Relaxed surfaces of CuAsSe (Pnma)

Miller indices refer to the conventional cell with roughly a = 11.7 Å, b = 3.9 Å, c = 5.6 Å. A slab's termination, or an adsorbate's site, needn't be the most stable one. Unless it was free, the lattice is the bulk crystal's, which may come from another functional.

A (100) slab with H added as an adsorbate (8 As, 8 Cu, 1 H and 8 Se atoms), relaxed in RPBE with the first 16 atoms held:
25
Lattice="4.045 5.7161 0 -4.045 5.7161 0 0 0 24.1663" pbc="T T F"
Se 1.011 1.912 5.796
Se 1.011 7.628 5.796
Cu -1.011 3.053 6.291
Cu -1.011 8.769 6.291
As -1.011 5.001 7.665
As 3.034 5.001 7.665
As -3.034 6.596 8.002
As 1.011 6.596 8.002
Se -1.011 3.846 9.834
Se -1.011 9.562 9.834
Cu 1.011 2.457 9.859
Cu 1.011 8.173 9.859
Cu -1.011 5.315 11.807
Cu 3.034 5.315 11.807
Se -3.034 6.704 11.832
Se 1.011 6.704 11.832
As -1.011 3.78 13.644
As -1.011 9.592 13.804
As 1.123 2.253 13.974
As 0.899 7.969 13.974
Cu -3.065 6.202 15.655
Cu 1.042 6.202 15.655
Se -1.011 4.98 15.764
Se 3.034 6.272 16.985
H -1.011 2.02 17.25

A (100) slab with H added as an adsorbate (8 As, 8 Cu, 1 H and 8 Se atoms), relaxed in RPBE with the first 16 atoms held:
25
Lattice="4.045 5.7161 0 -4.045 5.7161 0 0 0 24.1663" pbc="T T F"
Se 1.011 1.912 5.796
Se 1.011 7.628 5.796
Cu -1.011 3.053 6.291
Cu -1.011 8.769 6.291
As -1.011 5.001 7.665
As 3.034 5.001 7.665
As -3.034 6.596 8.002
As 1.011 6.596 8.002
Se -1.011 3.846 9.834
Se -1.011 9.562 9.834
Cu 1.011 2.457 9.859
Cu 1.011 8.173 9.859
Cu -1.011 5.315 11.807
Cu 3.034 5.315 11.807
Se -3.034 6.704 11.832
Se 1.011 6.704 11.832
As -0.961 3.797 13.751
As -1.062 9.513 13.751
As 1.011 7.931 13.982
As 1.011 2.364 14.515
Cu -3.034 5.927 15.394
Cu 1.011 6.053 15.406
H 1.011 3.131 15.872
Se -1.014 4.934 15.91
Se 3.037 4.934 15.91

A (100) slab with OH added as an adsorbate (8 As, 8 Cu, 1 H, 1 O and 8 Se atoms), relaxed in RPBE with the first 16 atoms held:
26
Lattice="4.045 5.7161 0 -4.045 5.7161 0 0 0 24.1663" pbc="T T F"
Se 1.011 1.912 5.796
Se 1.011 7.628 5.796
Cu -1.011 3.053 6.291
Cu -1.011 8.769 6.291
As -1.011 5.001 7.665
As 3.034 5.001 7.665
As -3.034 6.596 8.002
As 1.011 6.596 8.002
Se -1.011 3.846 9.834
Se -1.011 9.562 9.834
Cu 1.011 2.457 9.859
Cu 1.011 8.173 9.859
Cu -1.011 5.315 11.807
Cu 3.034 5.315 11.807
Se -3.034 6.704 11.832
Se 1.011 6.704 11.832
As -0.899 9.433 13.729
As -0.988 3.9 13.799
As 1.04 2.221 14.001
Cu 1.797 5.998 13.982
As 1.195 8.128 14.758
Cu -2.973 5.979 15.397
Se 2.986 5.041 15.777
Se -0.755 5.274 15.753
O 1.322 8.432 16.544
H -2.194 3.542 16.685

A (100) slab with OH added as an adsorbate (8 As, 8 Cu, 1 H, 1 O and 8 Se atoms), relaxed in RPBE with the first 16 atoms held:
26
Lattice="4.045 5.7161 0 -4.045 5.7161 0 0 0 24.1663" pbc="T T F"
Se 1.011 1.912 5.796
Se 1.011 7.628 5.796
Cu -1.011 3.053 6.291
Cu -1.011 8.769 6.291
As -1.011 5.001 7.665
As 3.034 5.001 7.665
As -3.034 6.596 8.002
As 1.011 6.596 8.002
Se -1.011 3.846 9.834
Se -1.011 9.562 9.834
Cu 1.011 2.457 9.859
Cu 1.011 8.173 9.859
Cu -1.011 5.315 11.807
Cu 3.034 5.315 11.807
Se -3.034 6.704 11.832
Se 1.011 6.704 11.832
As -1.002 3.746 13.662
As -1.021 9.462 13.662
As 1.011 2.103 14.045
As 1.011 7.864 13.997
Cu 1.011 5.891 15.387
Se -1.077 4.881 15.791
Se 3.099 4.881 15.791
Cu -3.034 6.363 16.038
H 1.011 2.587 17.514
O 1.011 1.622 17.613

A (100) slab (8 As, 8 Cu and 8 Se atoms), relaxed in RPBE with the first 16 atoms held:
24
Lattice="4.045 5.7161 0 -4.045 5.7161 0 0 0 24.1663" pbc="T T F"
Se 1.011 1.912 5.796
Se 1.011 7.628 5.796
Cu -1.011 3.053 6.291
Cu -1.011 8.769 6.291
As -1.011 5.001 7.665
As 3.034 5.001 7.665
As -3.034 6.596 8.002
As 1.011 6.596 8.002
Se -1.011 3.846 9.834
Se -1.011 9.562 9.834
Cu 1.011 2.457 9.859
Cu 1.011 8.173 9.859
Cu -1.011 5.315 11.807
Cu 3.034 5.315 11.807
Se -3.034 6.704 11.832
Se 1.011 6.704 11.832
As -1.004 3.779 13.68
As -1.018 9.495 13.681
As 1.01 2.102 14.034
Cu 1.012 6.394 14.216
As 1.011 8.706 14.939
Cu -3.034 5.605 15.312
Se -0.706 5.251 15.603
Se 2.728 5.251 15.603

A (100) slab with H added as an adsorbate (8 As, 8 Cu, 1 H and 8 Se atoms), relaxed in r2SCAN with the first 12 atoms held:
25
Lattice="3.9222 5.5792 0 -3.9222 5.5792 0 0 0 23.9661" pbc="T T F"
Se 0.981 1.842 5.768
Se 0.981 7.422 5.768
Cu -0.981 3.005 6.275
Cu -0.981 8.585 6.275
As -0.981 4.879 7.624
As 2.942 4.879 7.624
As -2.942 6.455 7.959
As 0.981 6.455 7.959
Cu 0.981 2.382 9.773
Se -0.981 3.757 9.763
Cu 0.981 7.962 9.773
Se -0.981 9.336 9.763
Cu -0.981 5.257 11.648
Se -2.981 6.526 11.667
Se 1.02 6.526 11.667
Cu 2.942 5.071 11.791
As -0.981 3.681 13.421
As -0.981 9.344 13.746
As 1.061 2.152 13.788
As 0.9 7.731 13.788
Cu -2.994 6.012 15.414
Cu 1.033 6.012 15.414
Se -0.981 4.811 15.531
Se 2.942 6.18 16.768
H -0.981 2.072 16.878

A (100) slab with CH3 added as an adsorbate (8 As, 1 C, 8 Cu, 3 H and 8 Se atoms), relaxed in r2SCAN with the first 12 atoms held:
28
Lattice="3.9222 5.5792 0 -3.9222 5.5792 0 0 0 23.9661" pbc="T T F"
Se 0.981 1.842 5.768
Se 0.981 7.422 5.768
Cu -0.981 3.005 6.275
Cu -0.981 8.585 6.275
As -0.981 4.879 7.624
As 2.942 4.879 7.624
As -2.942 6.455 7.959
As 0.981 6.455 7.959
Cu 0.981 2.382 9.773
Se -0.981 3.757 9.763
Cu 0.981 7.962 9.773
Se -0.981 9.336 9.763
Cu -0.981 5.263 11.648
Se -2.985 6.526 11.667
Se 1.024 6.526 11.667
Cu 2.942 5.067 11.79
As -0.981 3.702 13.428
As -0.981 9.328 13.735
As 1.045 2.151 13.793
As 0.916 7.73 13.793
Cu -3.021 6.014 15.419
Cu 1.06 6.014 15.419
Se -0.981 4.84 15.532
Se 2.942 6.144 16.798
H -0.981 9.171 16.793
C 2.942 4.334 17.588
H 2.048 4.238 18.199
H -0.087 9.817 18.199

A (100) slab with CH3 added as an adsorbate (8 As, 1 C, 8 Cu, 3 H and 8 Se atoms), relaxed in r2SCAN with the first 12 atoms held:
28
Lattice="3.9222 5.5792 0 -3.9222 5.5792 0 0 0 23.9661" pbc="T T F"
Se 0.981 1.842 5.768
Se 0.981 7.422 5.768
Cu -0.981 3.005 6.275
Cu -0.981 8.585 6.275
As -0.981 4.879 7.624
As 2.942 4.879 7.624
As -2.942 6.455 7.959
As 0.981 6.455 7.959
Cu 0.981 2.382 9.773
Se -0.981 3.757 9.763
Cu 0.981 7.962 9.773
Se -0.981 9.336 9.763
Se -3.023 6.44 11.574
Cu -0.996 5.201 11.671
Cu 2.814 5.223 11.654
Se 0.916 6.678 11.78
As -0.881 3.719 13.591
Cu -2.238 5.992 13.734
As -1.026 9.535 13.661
As 0.953 7.913 13.896
As 1.142 2.459 14.578
Cu 0.975 6.01 15.229
Se 3.172 5.393 15.509
Se -1.11 5.072 15.569
C 1.292 2.652 16.526
H -1.571 8.238 16.775
H 0.837 3.579 16.863
H 0.796 1.791 16.97

A (100) slab (8 As, 8 Cu and 8 Se atoms), relaxed in r2SCAN with the first 12 atoms held:
24
Lattice="3.9222 5.5792 0 -3.9222 5.5792 0 0 0 23.9661" pbc="T T F"
Se 0.981 1.842 5.768
Se 0.981 7.422 5.768
Cu -0.981 3.005 6.275
Cu -0.981 8.585 6.275
As -0.981 4.879 7.624
As 2.942 4.879 7.624
As -2.942 6.455 7.959
As 0.981 6.455 7.959
Cu 0.981 2.382 9.773
Se -0.981 3.757 9.763
Cu 0.981 7.962 9.773
Se -0.981 9.336 9.763
Cu -0.981 5.285 11.628
Se -2.993 6.528 11.665
Se 1.032 6.528 11.665
Cu 2.942 5.05 11.806
As -0.981 3.723 13.425
As 1.044 2.192 13.776
As 0.917 7.771 13.776
As -0.981 9.371 13.789
Cu -3.033 6.072 15.418
Cu 1.072 6.072 15.418
Se -0.981 4.906 15.501
Se 2.942 6.387 16.622

A (100) slab with Cl added as an adsorbate (8 As, 1 Cl, 8 Cu and 8 Se atoms), relaxed in r2SCAN with the first 12 atoms held:
25
Lattice="3.9222 5.5792 0 -3.9222 5.5792 0 0 0 23.9661" pbc="T T F"
Se 0.981 1.842 5.768
Se 0.981 7.422 5.768
Cu -0.981 3.005 6.275
Cu -0.981 8.585 6.275
As -0.981 4.879 7.624
As 2.942 4.879 7.624
As -2.942 6.455 7.959
As 0.981 6.455 7.959
Cu 0.981 2.382 9.773
Se -0.981 3.757 9.763
Cu 0.981 7.962 9.773
Se -0.981 9.336 9.763
Cu -0.979 5.194 11.687
Cu 2.94 5.194 11.687
Se -2.942 6.551 11.692
Se 0.981 6.561 11.723
As -0.973 3.694 13.522
As -0.988 9.273 13.522
As 0.981 2.061 13.852
As 0.981 7.703 13.854
Cu 0.981 5.808 15.223
Se -1.037 4.763 15.63
Se 2.998 4.763 15.63
Cu -2.942 6.19 15.706
Cl 0.981 2.115 17.259

A (100) slab with Cl added as an adsorbate (8 As, 1 Cl, 8 Cu and 8 Se atoms), relaxed in r2SCAN with the first 12 atoms held:
25
Lattice="3.9222 5.5792 0 -3.9222 5.5792 0 0 0 23.9661" pbc="T T F"
Se 0.981 1.842 5.768
Se 0.981 7.422 5.768
Cu -0.981 3.005 6.275
Cu -0.981 8.585 6.275
As -0.981 4.879 7.624
As 2.942 4.879 7.624
As -2.942 6.455 7.959
As 0.981 6.455 7.959
Cu 0.981 2.382 9.773
Se -0.981 3.757 9.763
Cu 0.981 7.962 9.773
Se -0.981 9.336 9.763
Cu -0.981 5.264 11.649
Cu 2.942 5.141 11.718
Se -2.989 6.558 11.707
Se 1.028 6.558 11.707
As -0.981 9.146 13.483
As -0.981 3.869 13.553
As 0.923 2.118 13.855
As 1.038 7.697 13.855
Se -0.981 5.195 15.539
Cu -3.266 6.12 15.618
Cu 1.305 6.12 15.618
Se 2.942 4.34 15.678
Cl -0.981 1.715 16.895

A (100) slab (8 As, 8 Cu and 8 Se atoms), relaxed in r2SCAN with the first 12 atoms held:
24
Lattice="3.9222 5.5792 0 -3.9222 5.5792 0 0 0 23.9661" pbc="T T F"
Se 0.981 1.842 5.768
Se 0.981 7.422 5.768
Cu -0.981 3.005 6.275
Cu -0.981 8.585 6.275
As -0.981 4.879 7.624
As 2.942 4.879 7.624
As -2.942 6.455 7.959
As 0.981 6.455 7.959
Cu 0.981 2.382 9.773
Se -0.981 3.757 9.763
Cu 0.981 7.962 9.773
Se -0.981 9.336 9.763
Cu -0.98 5.17 11.692
Cu 2.941 5.17 11.692
Se -2.942 6.547 11.704
Se 0.981 6.547 11.703
As -0.981 3.663 13.507
As -0.981 9.243 13.507
As 0.981 2.091 13.843
As 0.981 7.667 13.842
Cu -2.942 5.795 15.19
Cu 0.981 5.791 15.191
Se -0.981 4.633 15.697
Se 2.943 4.633 15.697
